Relaxed surfaces of Pt6Ni26BGe30As (Pm)

Miller indices refer to the conventional cell with roughly a = 10.8 Å, b = 6.9 Å, c = 11.8 Å, beta = 89.9°. A slab's termination, or an adsorbate's site, needn't be the most stable one. Unless it was free, the lattice is the bulk crystal's, which may come from another functional.

A (011) slab with NH3 added as an adsorbate (As2B2Ge60H3NNi52Pt12), relaxed in r2SCAN with the first 64 atoms held:
132
Lattice="10.7316 0 0 0.0546 13.7101 0 0 0 25.3256" pbc="T T F"
Ge 8.966 3.983 5.928
Ge 9.022 10.595 5.907
As 4.395 0.426 5.962
Ge 4.397 7.244 6.03
Ge 9.796 7.248 6.043
Ge 3.676 10.673 6.046
Ge 3.645 3.853 6.059
B 9.689 0.447 6.575
Pt 8.032 1.817 6.846
Pt 10.733 12.233 6.812
Ni 2.784 1.803 6.914
Ni 5.315 5.24 6.941
Ni 2.745 8.637 6.945
Ni 8.1 8.631 6.893
Ni 5.337 12.108 6.908
Pt 10.691 2.363 6.951
Ni 10.716 5.238 6.95
Pt 8.092 12.767 6.963
Ni 5.278 2.474 7.129
Ni 5.292 9.286 7.118
Ni 10.69 9.287 7.118
Ni 2.858 12.745 7.11
Ni 2.779 5.889 7.16
Ni 8.146 5.912 7.167
Ge 6.393 7.279 7.825
Ge 1.701 10.69 7.82
Ge 7.017 10.655 7.782
Ge 6.233 0.446 7.893
Ge 1.153 0.452 7.928
Ge 1.692 3.888 7.874
Ge 7.004 3.932 7.868
Ge 1.046 7.278 7.856
Ge 9.14 8.928 8.905
Ge 3.732 2.241 8.992
Ge 9.08 2.25 9.044
Ge 4.319 5.608 8.986
Ge 9.702 5.611 8.985
Ge 3.793 9.028 8.953
Ge 4.328 12.477 8.979
Ge 9.771 12.568 9.079
Ni 8.021 7.005 9.739
Ni 2.683 0.247 9.796
Ni 8.001 0.253 9.799
Ni 5.399 3.636 9.773
Ni 0.045 3.66 9.819
Ni 2.692 7.039 9.759
Ni 5.366 10.472 9.799
Pt 10.747 10.45 10.008
Ni 0.023 0.82 10.134
Ni 5.303 0.82 10.133
Ni 2.741 4.22 10.15
Ni 8.077 4.212 10.117
Ni 5.322 7.573 10.074
Ni 10.748 7.595 10.087
Pt 8.047 11.041 10.103
Ni 2.775 11.058 10.078
Ge 6.387 5.594 10.924
Ge 6.984 8.925 10.87
Ge 1.849 8.965 10.894
Ge 1.167 12.541 10.937
Ge 6.341 12.563 10.949
Ge 1.679 2.239 10.97
Ge 7.001 2.217 10.957
Ge 1.055 5.618 10.95
Ge 9.094 0.606 11.915
Ge 4.343 3.931 11.917
Ge 9.697 3.949 11.95
Ge 9.084 7.229 11.866
Ge 3.775 7.313 11.934
B 9.585 10.714 11.903
As 4.33 10.805 11.934
Ge 3.688 0.543 11.955
Pt 10.751 8.95 12.638
Ni 5.37 1.929 12.747
Ni 0.026 1.998 12.797
Ni 2.692 5.364 12.775
Ni 5.368 8.82 12.759
Pt 8.194 12.146 12.752
Ni 2.785 12.244 12.828
Ni 8.035 5.336 12.863
Ni 10.716 5.912 13.048
Ni 2.754 2.545 13.061
Ni 8.102 2.489 13.087
Ni 5.322 5.858 13.074
Ni 2.824 9.313 13.092
Pt 8.074 9.351 13.053
Pt 0.126 12.8 13.135
Ni 5.345 12.793 13.08
Ge 6.393 3.869 13.844
Ge 6.947 0.531 13.893
Ge 1.088 3.949 13.887
Ge 1.65 7.341 13.879
Ge 6.911 7.31 13.857
Ge 1.7 0.64 13.951
Ge 1.211 10.767 13.954
Ge 6.383 10.827 13.989
Ge 4.357 2.285 14.994
Ge 9.741 2.298 15.032
Ge 9.148 5.607 15.007
Ge 3.717 5.736 14.996
Ge 4.383 9.152 15.038
Ge 9.817 9.289 15.102
Ge 3.783 12.615 15.06
Ge 9.116 12.608 15.174
Ni 7.954 3.658 15.646
Ni 5.451 0.295 15.742
Ni 2.654 3.7 15.699
Ni 0.112 0.304 15.765
Ni 5.411 7.141 15.787
Ni 2.693 10.589 15.769
Ni 7.987 10.605 15.797
Ni 7.996 0.963 15.899
Ni 5.365 4.297 15.887
Pt 0.11 7.121 15.917
Ni 2.708 7.791 15.915
Ni 2.688 0.948 15.985
Ni 0.125 4.325 15.963
Pt 8.013 7.823 16.009
Ni 5.427 11.237 16.003
Ni 0.149 11.263 15.964
Ge 7.042 5.639 16.66
Ge 1.013 2.342 16.835
Ge 6.319 2.324 16.838
Ge 1.815 12.645 16.839
Ge 1.885 5.682 16.943
Ge 7.103 12.653 16.884
Ge 1.1 9.258 16.957
Ge 6.263 9.253 16.972
H 8.801 5.594 18.547
N 7.79 5.499 18.622
H 7.569 4.597 19.033
H 7.436 6.244 19.213
